Relaxed crystal structures

Ca2MgN (R-3m), relaxed in r2SCAN:
{"group": "R-3m", "cell": {"a": 3.523, "c": 26.683}, "sites": [["Ca", "6c", 0, 0, 0.2863], ["N", "3a", 0, 0, 0], ["Mg", "3b", 0, 0, 0.5]]}

CaGa2 (P6/mmm), relaxed in PBEsol:
{"group": "P6/mmm", "cell": {"a": 4.329, "c": 3.938}, "sites": [["Ca", "1a", 0, 0, 0], ["Ga", "2d", "1/3", "2/3", 0.5]]}

LiCa2Mg3 (R-3m), relaxed in r2SCAN:
{"group": "R-3m", "cell": {"a": 6.204, "c": 15.107}, "sites": [["Ca", "6c", 0, 0, 0.3761], ["Li", "3a", 0, 0, 0], ["Mg", "9d", 0.5, 0, 0.5]]}

CaZn (Pm-3m), relaxed in PBEsol:
{"group": "Pm-3m", "cell": {"a": 3.613}, "sites": [["Ca", "1a", 0, 0, 0], ["Zn", "1b", 0.5, 0.5, 0.5]]}

LiCa2Mg3 (P63/mmc), relaxed in r2SCAN:
{"group": "P6_3/mmc", "cell": {"a": 6.207, "c": 10.07}, "sites": [["Ca", "4f", "1/3", "2/3", 0.0644], ["Li", "2a", 0, 0, 0], ["Mg", "6h", 0.8322, 0.6644, 0.25]]}
